Relaxed structures from a DFT study of an adlayer of NO on Si-terminated TaSi2(10-12)

They can include metastable forms and reference structures, such as a clean host or a free molecule. Learned potentials proposed many of the starting structures, and made any amorphous part.

A slab (NOSi60Ta27), relaxed in rev-vdW-DF2 with the first 45 atoms held:
89
Lattice="14.3049 0 0 -4.6427 10.6756 0 0 0 25" pbc="T T F"
Si 10.787 1.638 6
Si 6.519 2.264 6.038
Si -0.298 5.197 6
Si 9.74 5.822 6.038
Si 2.923 8.755 6
Si -1.344 9.381 6.038
Si 13.721 0.529 6.488
Si 2.636 4.087 6.488
Si 5.857 7.646 6.488
Ta 8.317 0.564 6.88
Si 4.068 1.101 6.86
Ta 11.538 4.123 6.88
Si 7.289 4.66 6.86
Ta 0.454 7.681 6.88
Si 10.509 8.218 6.86
Ta 0.257 3.004 7.31
Ta 3.478 6.563 7.31
Ta 6.698 10.121 7.31
Ta 1.67 0.107 7.74
Ta 4.891 3.665 7.74
Ta 8.112 7.224 7.74
Si 9.069 3.049 7.759
Si -2.015 6.607 7.759
Si 1.205 10.166 7.759
Si 12.182 1.921 8.132
Si 1.098 5.48 8.132
Si 4.319 9.038 8.132
Si 6.761 2.045 8.581
Si 2.493 2.671 8.62
Si 9.981 5.604 8.581
Si 5.714 6.229 8.62
Si -1.103 9.162 8.581
Si 8.935 9.788 8.62
Si 9.695 0.936 9.069
Si -1.389 4.494 9.069
Si 1.831 8.053 9.069
Si 0.042 1.508 9.442
Si 3.263 5.067 9.442
Si 6.483 8.625 9.442
Ta 4.291 0.971 9.461
Ta 7.512 4.53 9.461
Ta 10.733 8.088 9.461
Ta 10.536 3.411 9.891
Ta -0.548 6.97 9.891
Ta 2.672 10.528 9.891
Ta 11.951 0.513 10.334
Si 5.049 3.438 10.314
Ta 0.865 4.062 10.303
Si 8.258 6.997 10.306
Ta 4.082 7.627 10.292
Si -2.795 10.565 10.343
Si 8.179 2.323 10.698
Si 11.407 5.873 10.685
Si 0.334 9.428 10.691
Si 12.776 3.078 11.173
Si 5.921 6.01 11.245
Si 1.681 6.636 11.165
Si 9.161 9.553 11.183
Si 4.916 10.193 11.165
Si 2.729 2.475 11.262
Si 5.646 1.318 11.716
Si 8.868 4.901 11.714
Si -2.193 8.429 11.682
Ta 3.512 4.981 12.018
Ta 6.699 8.498 12.016
Ta 0.319 1.393 12.066
Si 10.389 1.933 12.173
Si -0.689 5.479 12.225
Si 2.54 9.036 12.206
Ta 6.558 3.784 12.385
Ta 9.768 7.3 12.366
Ta 3.256 0.249 12.565
Ta 7.912 0.907 12.842
Ta 11.14 4.459 12.822
Ta 0.049 8.04 12.846
Si 1.103 3.84 12.949
Si 4.336 7.408 12.93
Si 12.283 0.192 13.035
Si 4.276 2.75 13.204
Si 7.359 6.21 13.234
N 1.26 0.252 13.55
Si 12.692 2.572 13.587
Si 8.882 3.303 13.622
Si 1.726 6.237 13.57
Si -2.211 6.867 13.633
Si 9.732 9.585 13.553
Si 4.974 9.816 13.568
Si 1.042 10.413 13.653
O 2.402 0.451 14.368

A slab (NOSi60Ta27), relaxed in rev-vdW-DF2 with the first 45 atoms held:
89
Lattice="14.3049 0 0 -4.6427 10.6756 0 0 0 25" pbc="T T F"
Si 10.787 1.638 6
Si 6.519 2.264 6.038
Si -0.298 5.197 6
Si 9.74 5.822 6.038
Si 2.923 8.755 6
Si -1.344 9.381 6.038
Si 13.721 0.529 6.488
Si 2.636 4.087 6.488
Si 5.857 7.646 6.488
Ta 8.317 0.564 6.88
Si 4.068 1.101 6.86
Ta 11.538 4.123 6.88
Si 7.289 4.66 6.86
Ta 0.454 7.681 6.88
Si 10.509 8.218 6.86
Ta 0.257 3.004 7.31
Ta 3.478 6.563 7.31
Ta 6.698 10.121 7.31
Ta 1.67 0.107 7.74
Ta 4.891 3.665 7.74
Ta 8.112 7.224 7.74
Si 9.069 3.049 7.759
Si -2.015 6.607 7.759
Si 1.205 10.166 7.759
Si 12.182 1.921 8.132
Si 1.098 5.48 8.132
Si 4.319 9.038 8.132
Si 6.761 2.045 8.581
Si 2.493 2.671 8.62
Si 9.981 5.604 8.581
Si 5.714 6.229 8.62
Si -1.103 9.162 8.581
Si 8.935 9.788 8.62
Si 9.695 0.936 9.069
Si -1.389 4.494 9.069
Si 1.831 8.053 9.069
Si 0.042 1.508 9.442
Si 3.263 5.067 9.442
Si 6.483 8.625 9.442
Ta 4.291 0.971 9.461
Ta 7.512 4.53 9.461
Ta 10.733 8.088 9.461
Ta 10.536 3.411 9.891
Ta -0.548 6.97 9.891
Ta 2.672 10.528 9.891
Ta 11.943 0.513 10.296
Si 5.066 3.456 10.317
Ta 0.863 4.069 10.335
Si 8.263 6.998 10.312
Ta 4.087 7.625 10.296
Si -2.834 10.552 10.297
Si 8.196 2.308 10.684
Si 11.407 5.881 10.698
Si 0.326 9.433 10.688
Si 2.749 2.44 11.141
Si 12.779 3.068 11.17
Si 5.953 6.039 11.23
Si 1.695 6.622 11.167
Si 9.133 9.571 11.248
Si 4.9 10.184 11.157
Si 5.642 1.33 11.704
Si 8.894 4.905 11.695
Si -2.222 8.453 11.717
Ta 0.285 1.388 12.039
Ta 6.72 8.534 12.03
Ta 3.563 4.921 12.085
Si 10.398 1.931 12.217
Si -0.696 5.502 12.191
Si 2.513 9.067 12.231
Ta 3.288 0.186 12.361
Ta 6.516 3.821 12.449
Ta 9.764 7.342 12.383
Ta 7.891 0.934 12.846
Ta 11.135 4.47 12.845
Ta 0.056 8.02 12.822
Si 12.209 0.311 12.931
Si 4.295 7.466 12.924
Si 1.157 3.822 13.022
Si 7.452 6.258 13.215
Si -3.744 9.743 13.236
N 4.754 3.967 13.475
Si 3.079 2.4 13.579
Si 12.872 2.748 13.583
Si 8.863 3.336 13.628
Si 1.679 6.204 13.601
Si -2.213 6.868 13.627
Si 4.993 9.886 13.576
Si 0.963 10.459 13.634
O 4.268 3.173 14.565

A slab (NOSi60Ta27), relaxed in rev-vdW-DF2 with the first 45 atoms held:
89
Lattice="14.3049 0 0 -4.6427 10.6756 0 0 0 25" pbc="T T F"
Si 10.787 1.638 6
Si 6.519 2.264 6.038
Si -0.298 5.197 6
Si 9.74 5.822 6.038
Si 2.923 8.755 6
Si -1.344 9.381 6.038
Si 13.721 0.529 6.488
Si 2.636 4.087 6.488
Si 5.857 7.646 6.488
Ta 8.317 0.564 6.88
Si 4.068 1.101 6.86
Ta 11.538 4.123 6.88
Si 7.289 4.66 6.86
Ta 0.454 7.681 6.88
Si 10.509 8.218 6.86
Ta 0.257 3.004 7.31
Ta 3.478 6.563 7.31
Ta 6.698 10.121 7.31
Ta 1.67 0.107 7.74
Ta 4.891 3.665 7.74
Ta 8.112 7.224 7.74
Si 9.069 3.049 7.759
Si -2.015 6.607 7.759
Si 1.205 10.166 7.759
Si 12.182 1.921 8.132
Si 1.098 5.48 8.132
Si 4.319 9.038 8.132
Si 6.761 2.045 8.581
Si 2.493 2.671 8.62
Si 9.981 5.604 8.581
Si 5.714 6.229 8.62
Si -1.103 9.162 8.581
Si 8.935 9.788 8.62
Si 9.695 0.936 9.069
Si -1.389 4.494 9.069
Si 1.831 8.053 9.069
Si 0.042 1.508 9.442
Si 3.263 5.067 9.442
Si 6.483 8.625 9.442
Ta 4.291 0.971 9.461
Ta 7.512 4.53 9.461
Ta 10.733 8.088 9.461
Ta 10.536 3.411 9.891
Ta -0.548 6.97 9.891
Ta 2.672 10.528 9.891
Ta 11.956 0.514 10.308
Si 5.044 3.442 10.308
Ta 0.853 4.083 10.31
Si 8.273 7.005 10.313
Ta 4.082 7.636 10.304
Si -2.825 10.573 10.312
Si 8.177 2.325 10.686
Si 11.395 5.874 10.737
Si 0.328 9.44 10.691
Si 12.78 3.068 11.183
Si 5.918 6.013 11.231
Si 1.694 6.633 11.167
Si 4.921 10.196 11.166
Si 2.697 2.473 11.268
Si 9.172 9.566 11.252
Si -2.15 8.481 11.592
Si 5.656 1.365 11.703
Si 8.87 4.911 11.706
Ta 0.279 1.396 12.027
Ta 3.512 4.971 12.035
Ta 6.738 8.52 12.021
Si 10.43 1.913 12.206
Si -0.694 5.508 12.205
Si 2.547 9.033 12.196
Ta 3.347 0.245 12.37
Ta 6.554 3.783 12.375
Ta 9.752 7.339 12.439
Ta 7.913 0.894 12.824
Si 1.13 3.835 12.93
Si 4.357 7.383 12.947
Ta 0.056 8.049 12.85
Si 12.195 0.262 12.961
Ta 11.115 4.567 13.006
Si 7.307 6.222 13.236
Si 4.168 2.661 13.251
Si -3.626 9.844 13.272
Si 12.784 2.651 13.593
Si 8.834 3.213 13.566
Si 1.785 6.304 13.577
Si 4.9 9.75 13.574
Si 1.025 10.439 13.607
Si -2.297 7.86 13.948
N 10.748 6.584 14.089
O 10.806 5.364 14.807

A slab (N4O4Si60Ta27), relaxed in rev-vdW-DF2 with the first 45 atoms held:
95
Lattice="14.3049 0 0 -4.6427 10.6756 0 0 0 25" pbc="T T F"
Si 10.787 1.638 6
Si 6.519 2.264 6.038
Si -0.298 5.197 6
Si 9.74 5.822 6.038
Si 2.923 8.755 6
Si -1.344 9.381 6.038
Si 13.721 0.529 6.488
Si 2.636 4.087 6.488
Si 5.857 7.646 6.488
Ta 8.317 0.564 6.88
Si 4.068 1.101 6.86
Ta 11.538 4.123 6.88
Si 7.289 4.66 6.86
Ta 0.454 7.681 6.88
Si 10.509 8.218 6.86
Ta 0.257 3.004 7.31
Ta 3.478 6.563 7.31
Ta 6.698 10.121 7.31
Ta 1.67 0.107 7.74
Ta 4.891 3.665 7.74
Ta 8.112 7.224 7.74
Si 9.069 3.049 7.759
Si -2.015 6.607 7.759
Si 1.205 10.166 7.759
Si 12.182 1.921 8.132
Si 1.098 5.48 8.132
Si 4.319 9.038 8.132
Si 6.761 2.045 8.581
Si 2.493 2.671 8.62
Si 9.981 5.604 8.581
Si 5.714 6.229 8.62
Si -1.103 9.162 8.581
Si 8.935 9.788 8.62
Si 9.695 0.936 9.069
Si -1.389 4.494 9.069
Si 1.831 8.053 9.069
Si 0.042 1.508 9.442
Si 3.263 5.067 9.442
Si 6.483 8.625 9.442
Ta 4.291 0.971 9.461
Ta 7.512 4.53 9.461
Ta 10.733 8.088 9.461
Ta 10.536 3.411 9.891
Ta -0.548 6.97 9.891
Ta 2.672 10.528 9.891
Si 5.063 3.433 10.325
Ta 0.864 4.065 10.304
Si 8.276 6.985 10.326
Ta 4.076 7.618 10.313
Si -2.799 10.563 10.34
Ta 11.941 0.515 10.374
Si 11.401 5.881 10.63
Si 8.175 2.294 10.695
Si 0.33 9.429 10.685
Si 5.941 5.957 11.137
Si 2.723 2.477 11.246
Si 12.77 3.053 11.158
Si 1.684 6.629 11.168
Si 9.212 9.573 11.179
Si 4.929 10.154 11.164
Si 5.627 1.297 11.681
Si 8.898 4.831 11.707
Si -2.203 8.451 11.693
Ta 3.502 4.978 12.026
Ta 0.329 1.399 12.054
Si 10.291 1.956 12.062
Ta 6.742 8.46 12.053
Si -0.699 5.5 12.183
Si 2.53 8.988 12.163
Ta 9.738 7.305 12.429
Ta 3.273 0.253 12.548
Ta 6.573 3.712 12.491
Ta 11.201 4.528 12.784
Ta 0.046 8.037 12.842
Ta 7.859 0.929 12.853
Si 1.116 3.91 12.934
Si 4.422 7.342 12.988
Si 12.362 0.21 13.171
Si 4.209 2.761 13.213
N 7.933 7.362 13.416
N 1.315 0.314 13.555
Si 12.955 2.83 13.647
Si 6.552 6.028 13.609
Si 1.767 6.3 13.586
Si -2.205 6.915 13.64
Si 9.786 9.657 13.597
Si 4.896 9.757 13.581
Si 1.041 10.325 13.636
N 7.69 2.673 13.864
O 2.449 0.519 14.367
Si 10.145 2.983 14.429
N 12.213 1.449 14.519
O 7.459 6.909 14.765
O 8.54 3.003 14.975
O 10.937 1.682 15.181

A slab (N4O4Si60Ta27), relaxed in rev-vdW-DF2 with the first 45 atoms held:
95
Lattice="14.3049 0 0 -4.6427 10.6756 0 0 0 25" pbc="T T F"
Si 10.787 1.638 6
Si 6.519 2.264 6.038
Si -0.298 5.197 6
Si 9.74 5.822 6.038
Si 2.923 8.755 6
Si -1.344 9.381 6.038
Si 13.721 0.529 6.488
Si 2.636 4.087 6.488
Si 5.857 7.646 6.488
Ta 8.317 0.564 6.88
Si 4.068 1.101 6.86
Ta 11.538 4.123 6.88
Si 7.289 4.66 6.86
Ta 0.454 7.681 6.88
Si 10.509 8.218 6.86
Ta 0.257 3.004 7.31
Ta 3.478 6.563 7.31
Ta 6.698 10.121 7.31
Ta 1.67 0.107 7.74
Ta 4.891 3.665 7.74
Ta 8.112 7.224 7.74
Si 9.069 3.049 7.759
Si -2.015 6.607 7.759
Si 1.205 10.166 7.759
Si 12.182 1.921 8.132
Si 1.098 5.48 8.132
Si 4.319 9.038 8.132
Si 6.761 2.045 8.581
Si 2.493 2.671 8.62
Si 9.981 5.604 8.581
Si 5.714 6.229 8.62
Si -1.103 9.162 8.581
Si 8.935 9.788 8.62
Si 9.695 0.936 9.069
Si -1.389 4.494 9.069
Si 1.831 8.053 9.069
Si 0.042 1.508 9.442
Si 3.263 5.067 9.442
Si 6.483 8.625 9.442
Ta 4.291 0.971 9.461
Ta 7.512 4.53 9.461
Ta 10.733 8.088 9.461
Ta 10.536 3.411 9.891
Ta -0.548 6.97 9.891
Ta 2.672 10.528 9.891
Ta 11.947 0.512 10.33
Si 5.023 3.431 10.295
Ta 0.847 4.06 10.281
Si 8.292 7.02 10.304
Ta 4.098 7.603 10.349
Si -2.792 10.585 10.344
Si 8.18 2.304 10.68
Si 11.417 5.861 10.706
Si 0.34 9.421 10.68
Si 1.703 6.591 11.149
Si 12.772 3.052 11.152
Si 6.002 6.011 11.151
Si 9.207 9.601 11.212
Si 4.928 10.184 11.17
Si 2.767 2.522 11.327
Si 5.669 1.298 11.56
Si 8.863 4.873 11.701
Si -2.169 8.471 11.684
Ta 0.339 1.436 12.033
Ta 6.773 8.476 12.049
Ta 3.562 4.926 12.076
Si 2.541 9.051 12.104
Si 10.412 1.89 12.165
Si -0.708 5.489 12.191
Ta 6.536 3.726 12.328
Ta 9.733 7.339 12.465
Ta 3.267 0.271 12.558
Ta 7.872 0.876 12.837
Ta 0.123 8.027 12.84
Si 1.1 3.891 12.912
Ta 11.081 4.539 12.944
Si 4.299 7.44 13.032
Si 12.309 0.224 13.074
N 7.925 7.465 13.419
N 1.314 0.367 13.54
Si 12.779 2.631 13.576
Si 8.882 3.13 13.586
N 4.704 3.848 13.557
Si 6.132 6.088 13.578
Si 1.871 6.306 13.581
Si 4.945 9.797 13.6
Si 9.762 9.727 13.664
Si 1.072 10.268 13.687
Si 5.014 2.011 13.771
Si -2.003 7.256 13.823
N 10.806 6.391 14.05
O 5.819 4.53 14.342
O 2.452 0.616 14.357
O 7.439 6.602 14.5
O 10.577 5.216 14.803

A slab (N4O4Si60Ta27), relaxed in rev-vdW-DF2 with the first 45 atoms held:
95
Lattice="14.3049 0 0 -4.6427 10.6756 0 0 0 25" pbc="T T F"
Si 10.787 1.638 6
Si 6.519 2.264 6.038
Si -0.298 5.197 6
Si 9.74 5.822 6.038
Si 2.923 8.755 6
Si -1.344 9.381 6.038
Si 13.721 0.529 6.488
Si 2.636 4.087 6.488
Si 5.857 7.646 6.488
Ta 8.317 0.564 6.88
Si 4.068 1.101 6.86
Ta 11.538 4.123 6.88
Si 7.289 4.66 6.86
Ta 0.454 7.681 6.88
Si 10.509 8.218 6.86
Ta 0.257 3.004 7.31
Ta 3.478 6.563 7.31
Ta 6.698 10.121 7.31
Ta 1.67 0.107 7.74
Ta 4.891 3.665 7.74
Ta 8.112 7.224 7.74
Si 9.069 3.049 7.759
Si -2.015 6.607 7.759
Si 1.205 10.166 7.759
Si 12.182 1.921 8.132
Si 1.098 5.48 8.132
Si 4.319 9.038 8.132
Si 6.761 2.045 8.581
Si 2.493 2.671 8.62
Si 9.981 5.604 8.581
Si 5.714 6.229 8.62
Si -1.103 9.162 8.581
Si 8.935 9.788 8.62
Si 9.695 0.936 9.069
Si -1.389 4.494 9.069
Si 1.831 8.053 9.069
Si 0.042 1.508 9.442
Si 3.263 5.067 9.442
Si 6.483 8.625 9.442
Ta 4.291 0.971 9.461
Ta 7.512 4.53 9.461
Ta 10.733 8.088 9.461
Ta 10.536 3.411 9.891
Ta -0.548 6.97 9.891
Ta 2.672 10.528 9.891
Ta 11.956 0.512 10.345
Si 5.024 3.432 10.297
Ta 0.842 4.065 10.287
Si 8.284 7.017 10.294
Ta 4.095 7.607 10.348
Si -2.788 10.588 10.346
Si 8.182 2.304 10.675
Si 11.422 5.85 10.707
Si 0.343 9.42 10.688
Si 6.002 6.013 11.149
Si 12.778 3.069 11.156
Si 1.695 6.6 11.157
Si 9.217 9.6 11.234
Si 4.925 10.189 11.172
Si 2.769 2.529 11.319
Si 5.67 1.303 11.564
Si -2.136 8.464 11.604
Si 8.864 4.877 11.707
Ta 0.344 1.441 12.027
Ta 6.766 8.477 12.048
Ta 3.558 4.936 12.085
Si 2.525 9.045 12.11
Si 10.415 1.886 12.162
Si -0.69 5.498 12.211
Ta 6.543 3.727 12.329
Ta 9.722 7.335 12.432
Ta 3.28 0.286 12.554
Ta 7.877 0.889 12.835
Si 1.129 3.874 12.903
Ta 0.074 8.037 12.858
Ta 11.101 4.567 12.969
Si 4.291 7.446 13.027
Si 12.335 0.189 13.112
N 7.941 7.476 13.418
N 1.331 0.391 13.54
Si 12.753 2.591 13.559
Si 8.903 3.151 13.592
N 4.716 3.862 13.556
Si 6.138 6.103 13.572
Si 1.858 6.34 13.586
Si 4.95 9.81 13.596
Si 9.855 9.702 13.722
Si 1.075 10.274 13.679
Si 5.009 2.025 13.782
Si -2.288 7.804 13.935
N 10.887 6.444 13.958
O 2.47 0.667 14.348
O 5.831 4.543 14.336
O 7.448 6.61 14.494
O 10.741 5.326 14.811

A slab (N4O4Si60Ta27), relaxed in rev-vdW-DF2 with the first 45 atoms held:
95
Lattice="14.3049 0 0 -4.6427 10.6756 0 0 0 25" pbc="T T F"
Si 10.787 1.638 6
Si 6.519 2.264 6.038
Si -0.298 5.197 6
Si 9.74 5.822 6.038
Si 2.923 8.755 6
Si -1.344 9.381 6.038
Si 13.721 0.529 6.488
Si 2.636 4.087 6.488
Si 5.857 7.646 6.488
Ta 8.317 0.564 6.88
Si 4.068 1.101 6.86
Ta 11.538 4.123 6.88
Si 7.289 4.66 6.86
Ta 0.454 7.681 6.88
Si 10.509 8.218 6.86
Ta 0.257 3.004 7.31
Ta 3.478 6.563 7.31
Ta 6.698 10.121 7.31
Ta 1.67 0.107 7.74
Ta 4.891 3.665 7.74
Ta 8.112 7.224 7.74
Si 9.069 3.049 7.759
Si -2.015 6.607 7.759
Si 1.205 10.166 7.759
Si 12.182 1.921 8.132
Si 1.098 5.48 8.132
Si 4.319 9.038 8.132
Si 6.761 2.045 8.581
Si 2.493 2.671 8.62
Si 9.981 5.604 8.581
Si 5.714 6.229 8.62
Si -1.103 9.162 8.581
Si 8.935 9.788 8.62
Si 9.695 0.936 9.069
Si -1.389 4.494 9.069
Si 1.831 8.053 9.069
Si 0.042 1.508 9.442
Si 3.263 5.067 9.442
Si 6.483 8.625 9.442
Ta 4.291 0.971 9.461
Ta 7.512 4.53 9.461
Ta 10.733 8.088 9.461
Ta 10.536 3.411 9.891
Ta -0.548 6.97 9.891
Ta 2.672 10.528 9.891
Si 5.078 3.444 10.34
Ta 0.864 4.063 10.316
Si 8.256 6.972 10.331
Ta 4.09 7.611 10.322
Si -2.795 10.563 10.339
Ta 11.946 0.524 10.365
Si 11.389 5.897 10.634
Si 8.178 2.306 10.702
Si 0.308 9.425 10.681
Si 12.785 3.045 11.152
Si 5.962 5.989 11.22
Si 1.662 6.628 11.172
Si 9.194 9.56 11.155
Si 4.922 10.168 11.164
Si 2.726 2.488 11.271
Si 5.617 1.314 11.688
Si -2.212 8.445 11.717
Si 8.883 4.903 11.76
Ta 3.495 4.999 12.046
Ta 0.332 1.381 12.059
Si 10.309 1.979 12.062
Si -0.737 5.479 12.123
Ta 6.728 8.512 12.051
Si 2.464 9.005 12.132
Ta 9.78 7.303 12.376
Ta 6.605 3.733 12.521
Ta 3.279 0.237 12.554
Ta 11.205 4.511 12.758
Ta 0.066 8.018 12.829
Ta 7.858 0.959 12.863
Si 1.085 4.015 12.975
Si 4.387 7.759 12.964
Si 12.333 0.266 13.13
Si 4.213 2.773 13.243
Si 7.297 6.215 13.277
Si 9.762 9.608 13.517
N 1.297 0.273 13.563
Si 12.995 2.852 13.642
Si -2.178 6.853 13.637
Si 5.101 10.028 13.603
N 3.713 6.29 13.677
Si 1.045 10.316 13.662
N 7.701 2.685 13.89
Si 1.685 6.296 13.87
O 2.433 0.439 14.375
Si 10.175 3.014 14.445
N 12.253 1.461 14.528
O 8.567 3.001 14.992
O 2.993 6.213 14.975
O 10.981 1.719 15.2

A slab (N6O6Si60Ta27), relaxed in rev-vdW-DF2 with the first 45 atoms held:
99
Lattice="14.3049 0 0 -4.6427 10.6756 0 0 0 25" pbc="T T F"
Si 10.787 1.638 6
Si 6.519 2.264 6.038
Si -0.298 5.197 6
Si 9.74 5.822 6.038
Si 2.923 8.755 6
Si -1.344 9.381 6.038
Si 13.721 0.529 6.488
Si 2.636 4.087 6.488
Si 5.857 7.646 6.488
Ta 8.317 0.564 6.88
Si 4.068 1.101 6.86
Ta 11.538 4.123 6.88
Si 7.289 4.66 6.86
Ta 0.454 7.681 6.88
Si 10.509 8.218 6.86
Ta 0.257 3.004 7.31
Ta 3.478 6.563 7.31
Ta 6.698 10.121 7.31
Ta 1.67 0.107 7.74
Ta 4.891 3.665 7.74
Ta 8.112 7.224 7.74
Si 9.069 3.049 7.759
Si -2.015 6.607 7.759
Si 1.205 10.166 7.759
Si 12.182 1.921 8.132
Si 1.098 5.48 8.132
Si 4.319 9.038 8.132
Si 6.761 2.045 8.581
Si 2.493 2.671 8.62
Si 9.981 5.604 8.581
Si 5.714 6.229 8.62
Si -1.103 9.162 8.581
Si 8.935 9.788 8.62
Si 9.695 0.936 9.069
Si -1.389 4.494 9.069
Si 1.831 8.053 9.069
Si 0.042 1.508 9.442
Si 3.263 5.067 9.442
Si 6.483 8.625 9.442
Ta 4.291 0.971 9.461
Ta 7.512 4.53 9.461
Ta 10.733 8.088 9.461
Ta 10.536 3.411 9.891
Ta -0.548 6.97 9.891
Ta 2.672 10.528 9.891
Si 5.089 3.485 10.346
Si 8.236 6.996 10.298
Ta 4.071 7.613 10.268
Si -2.815 10.578 10.297
Ta 11.948 0.515 10.384
Ta 0.861 4.082 10.392
Si 8.191 2.283 10.673
Si 11.421 5.877 10.653
Si 0.324 9.431 10.706
Si 2.752 2.459 11.13
Si 1.729 6.637 11.145
Si 9.225 9.57 11.128
Si 4.93 10.128 11.133
Si 12.761 3.059 11.192
Si 6.005 6.064 11.32
Si 8.934 4.89 11.531
Si 5.684 1.315 11.597
Si -2.182 8.467 11.729
Ta 0.299 1.346 12.046
Si 10.264 1.934 12.055
Ta 3.608 4.967 12.064
Si -0.714 5.495 12.134
Ta 6.792 8.492 12.099
Si 2.532 8.994 12.188
Ta 9.782 7.306 12.299
Ta 3.275 0.257 12.405
Ta 6.61 3.748 12.594
Ta 7.861 0.908 12.823
Ta 11.122 4.555 12.881
Si 4.358 7.418 12.902
Ta 0.083 8.013 12.966
Si 12.21 0.32 13.092
Si 1.23 3.68 13.148
N 1.488 0.328 13.411
N 4.765 3.895 13.469
Si 1.628 6.007 13.504
N 7.999 7.314 13.51
Si 3.342 2.554 13.638
Si -2.189 6.814 13.593
Si 9.382 9.63 13.57
Si 4.971 9.809 13.555
Si 0.905 10.578 13.622
Si 12.975 2.863 13.686
Si 8.305 5.482 13.811
N 7.678 2.619 13.898
O 9.094 8.053 14.313
N 12.233 1.448 14.535
Si 10.126 2.876 14.453
O -3.596 10.113 14.483
O 4.307 3.377 14.788
N 0.268 8.284 14.878
O 8.535 2.794 15.044
O 10.982 1.671 15.259
O 0.352 8.427 16.044

A slab (N6O6Si60Ta27), relaxed in rev-vdW-DF2 with the first 45 atoms held:
99
Lattice="14.3049 0 0 -4.6427 10.6756 0 0 0 25" pbc="T T F"
Si 10.787 1.638 6
Si 6.519 2.264 6.038
Si -0.298 5.197 6
Si 9.74 5.822 6.038
Si 2.923 8.755 6
Si -1.344 9.381 6.038
Si 13.721 0.529 6.488
Si 2.636 4.087 6.488
Si 5.857 7.646 6.488
Ta 8.317 0.564 6.88
Si 4.068 1.101 6.86
Ta 11.538 4.123 6.88
Si 7.289 4.66 6.86
Ta 0.454 7.681 6.88
Si 10.509 8.218 6.86
Ta 0.257 3.004 7.31
Ta 3.478 6.563 7.31
Ta 6.698 10.121 7.31
Ta 1.67 0.107 7.74
Ta 4.891 3.665 7.74
Ta 8.112 7.224 7.74
Si 9.069 3.049 7.759
Si -2.015 6.607 7.759
Si 1.205 10.166 7.759
Si 12.182 1.921 8.132
Si 1.098 5.48 8.132
Si 4.319 9.038 8.132
Si 6.761 2.045 8.581
Si 2.493 2.671 8.62
Si 9.981 5.604 8.581
Si 5.714 6.229 8.62
Si -1.103 9.162 8.581
Si 8.935 9.788 8.62
Si 9.695 0.936 9.069
Si -1.389 4.494 9.069
Si 1.831 8.053 9.069
Si 0.042 1.508 9.442
Si 3.263 5.067 9.442
Si 6.483 8.625 9.442
Ta 4.291 0.971 9.461
Ta 7.512 4.53 9.461
Ta 10.733 8.088 9.461
Ta 10.536 3.411 9.891
Ta -0.548 6.97 9.891
Ta 2.672 10.528 9.891
Si 8.238 7.003 10.301
Ta 4.076 7.611 10.267
Si -2.805 10.572 10.308
Ta 11.952 0.518 10.397
Si 5.081 3.47 10.357
Ta 0.848 4.069 10.361
Si 11.42 5.882 10.639
Si 8.193 2.278 10.668
Si 0.319 9.427 10.677
Si 2.766 2.43 11.1
Si 9.229 9.572 11.141
Si 4.927 10.128 11.139
Si 1.697 6.598 11.194
Si 12.778 3.093 11.274
Si 5.996 6.066 11.319
Si 8.92 4.897 11.506
Si 5.669 1.308 11.634
Si -2.204 8.435 11.755
Si -0.771 5.51 12.038
Ta 0.315 1.388 12.055
Si 10.27 1.954 12.081
Ta 3.565 4.953 12.106
Ta 6.797 8.501 12.097
Si 2.547 8.931 12.18
Ta 9.784 7.299 12.307
Ta 3.3 0.206 12.423
Ta 6.629 3.749 12.572
Ta 7.848 0.92 12.825
Ta 11.055 4.581 12.838
Ta 0.07 7.981 12.813
Si 4.393 7.401 12.908
Si 12.231 0.389 13.116
Si 1.475 3.521 13.062
N 1.528 0.277 13.398
N 4.798 3.891 13.48
N 7.999 7.321 13.511
Si 3.594 2.476 13.62
Si 9.367 9.65 13.569
Si 4.949 9.804 13.556
Si 1.002 10.313 13.584
Si -2.097 6.783 13.661
Si -1.284 2.963 13.838
Si 8.311 5.477 13.798
Si 1.452 6.005 13.754
N 7.713 2.613 13.889
O 9.1 8.061 14.3
Si 10.178 2.919 14.482
N 0.898 4.426 14.463
O -3.583 10.099 14.468
N 12.26 1.493 14.569
O 4.383 3.351 14.846
O -0.458 4.087 14.868
O 8.562 2.823 15.024
O 10.988 1.686 15.288
